Computed properties of TaTe3Se (Ama2)

TaTe3Se was derived from HfTe4 (P4/mcc; itself a constructed crystal) by replacing 25% of the Te by Se in an ordered pattern, then replacing Hf by Ta.

How was it computed?
Structure relaxed by r2SCAN in our DFT code. Relaxed separately: the hybrid HSE06 (our DFT code), PBEsol (our DFT code) and the machine-learned potential SevenNet-l3i5.

Computing times, on virtual CPUs of a shared AMD EPYC server
Method | k-points | One run
r2SCAN (our DFT code) | 5×5×4 | 2.2 min on 1 CPU
r2SCAN (GPAW) | 5×5×4 | not given
PBEsol (our DFT code) | 5×5×4 | 62 s on 1 CPU
mTASK (VASP) | 5×5×4 | not given
MS2 (GPAW) | 5×5×4 | not given
HSE06 (our DFT code) | 5×5×4 | 3.4 min on 6 CPUs
SevenNet-l3i5 | n/a | under 1 s on 1 CPU
One run is the wall time to compute the 10-atom cell from scratch, at fixed geometry with those k-points, plus any analysis of its bands, orbitals and charges, which differs between methods.

Where are the atoms?
The crystal is orthorhombic (Ama2). Its primitive cell in extended XYZ format, in Å:
10
Lattice="6.4728 -0.1225 0 -0.1225 6.4728 0 0 0 6.7817" pbc="T T T"
Te 0.857 2.203 0
Te 5.384 4.258 0
Te 4.343 0.817 0
Te 0.817 4.343 3.391
Te 4.258 5.384 3.391
Te 2.203 0.857 3.391
Se 1.813 5.688 0
Se 5.688 1.813 3.391
Ta 0.018 0.018 1.695
Ta 0.018 0.018 5.086

What does the calculation predict?
Property | r2SCAN | HSE06 | PBEsol | SevenNet-l3i5
Formation energy (eV/atom) | −0.347 | −0.377 | −0.339 | −0.364
Volume per atom (Å³) | 28.40 | 27.66 | 27.00 | 29.51
Bulk modulus (GPa) | 40 | 43 | 42 | 22
Shear modulus (GPa) | 24 | 28 | 23 | 10
Debye temperature from elasticity (K) | 194 | 209 | 188 | 125
Highest TO phonon at Γ (cm⁻¹) | n/a | 203 | 204 | 175

It has no band gap in r2SCAN. It has none in HSE06 either.

What is known of its stability?
At 0 K, PBEsol finds no imaginary vibration at the zone centre, though SevenNet-l3i5 finds a vibration that is very soft or unstable.